Relaxed structures: Ir(111) on Ga2O3(100) (β-gallia structure)

The metal film is strained to fit the substrate, and the learned potential PET-MAD placed it. DFT then relaxed the substrate's upper half and the film's two nearest planes, with the rest of the film rigid.

The strained film alone (32 Ir atoms), relaxed in r2SCAN+rVV10:
32
Lattice="0 5.7942 0 -9.0968 0 0 0 0 30.0314" pbc="T T F"
Ir -4.563 0.047 17.972
Ir -2.221 1.319 17.953
Ir -6.839 1.489 17.973
Ir -4.496 2.761 17.953
Ir -0.015 2.942 17.971
Ir -6.768 4.217 17.953
Ir -2.291 4.387 17.974
Ir -9.045 5.661 17.952
Ir -5.245 1.419 20.128
Ir -0.677 1.403 20.098
Ir -2.952 2.85 20.099
Ir -7.519 2.868 20.127
Ir -5.226 4.299 20.098
Ir -0.697 4.315 20.127
Ir -7.501 5.747 20.098
Ir -2.971 5.765 20.127
Ir -8.22 1.41 22.258
Ir -3.672 1.41 22.258
Ir -5.946 2.858 22.258
Ir -1.397 2.858 22.258
Ir -8.22 4.307 22.258
Ir -3.672 4.307 22.258
Ir -5.946 5.755 22.258
Ir -1.397 5.755 22.258
Ir -6.704 1.409 24.472
Ir -2.156 1.409 24.472
Ir -8.978 2.858 24.472
Ir -4.43 2.858 24.472
Ir -6.704 4.306 24.472
Ir -2.156 4.306 24.472
Ir -8.978 5.755 24.472
Ir -4.43 5.755 24.472

The substrate's slab alone (24 Ga and 36 O atoms), relaxed in r2SCAN+rVV10:
60
Lattice="0 5.7942 0 -9.0968 0 0 0 0 30.0314" pbc="T T F"
O -9.095 3.113 5.521
O -6.063 3.113 5.521
O -3.031 3.113 5.521
O -6.066 5.622 5.5
O -3.034 5.622 5.5
O -0.001 5.622 5.5
Ga -7.582 4.371 5.765
Ga -4.549 4.371 5.765
Ga -1.517 4.371 5.765
Ga -9.096 1.465 6.404
Ga -6.063 1.465 6.404
Ga -3.031 1.465 6.404
O -7.58 1.456 7.475
O -4.548 1.456 7.475
O -1.515 1.456 7.475
O -7.58 4.403 7.658
O -4.548 4.403 7.658
O -1.515 4.403 7.658
Ga -6.064 4.366 8.669
Ga -3.031 4.366 8.669
Ga 0.001 4.366 8.669
Ga -7.581 1.556 9.451
Ga -4.548 1.556 9.451
Ga -1.516 1.556 9.451
O -6.064 2.764 9.529
O -3.032 2.764 9.529
O 0 2.764 9.529
O -6.064 0.158 9.618
O -3.032 0.158 9.618
O 0 0.158 9.618
O -7.582 1.33 11.445
O -4.55 1.33 11.445
O -1.517 1.33 11.445
O -7.582 4.547 11.51
O -4.55 4.547 11.51
O -1.518 4.547 11.51
Ga -6.066 5.748 11.637
Ga -3.034 5.748 11.637
Ga -0.002 5.748 11.637
Ga -7.582 2.938 12.362
Ga -4.55 2.938 12.362
Ga -1.517 2.938 12.362
O -6.066 2.902 13.379
O -3.034 2.902 13.379
O -0.001 2.902 13.379
O -6.067 0.044 13.585
O -3.035 0.044 13.585
O -0.003 0.044 13.585
Ga -7.584 0.032 14.648
Ga -4.551 0.032 14.648
Ga -1.519 0.032 14.648
Ga -6.067 2.922 15.269
Ga -3.035 2.922 15.269
Ga -0.003 2.922 15.269
O -7.583 1.671 15.533
O -4.551 1.671 15.533
O -1.519 1.671 15.533
O -7.583 4.178 15.514
O -4.551 4.178 15.514
O -1.519 4.178 15.514

The strained film alone (32 Ir atoms), relaxed in r2SCAN+rVV10:
32
Lattice="0 5.7942 0 -9.0968 0 0 0 0 30.0314" pbc="T T F"
Ir -6.618 0.666 17.929
Ir -2.07 0.666 17.929
Ir -8.892 2.115 17.929
Ir -4.344 2.115 17.929
Ir -6.618 3.564 17.929
Ir -2.07 3.564 17.929
Ir -8.892 5.012 17.929
Ir -4.344 5.012 17.929
Ir -5.052 0.668 20.072
Ir -0.503 0.668 20.072
Ir -7.326 2.117 20.072
Ir -2.778 2.117 20.072
Ir -5.052 3.566 20.072
Ir -0.503 3.566 20.072
Ir -7.326 5.014 20.072
Ir -2.778 5.014 20.072
Ir -8.039 0.669 22.225
Ir -3.49 0.669 22.225
Ir -5.764 2.117 22.225
Ir -1.216 2.117 22.225
Ir -8.039 3.566 22.225
Ir -3.49 3.566 22.225
Ir -5.764 5.014 22.225
Ir -1.216 5.014 22.225
Ir -6.522 0.669 24.438
Ir -1.974 0.669 24.438
Ir -8.797 2.117 24.438
Ir -4.248 2.117 24.438
Ir -6.522 3.566 24.438
Ir -1.974 3.566 24.438
Ir -8.797 5.014 24.438
Ir -4.248 5.014 24.438
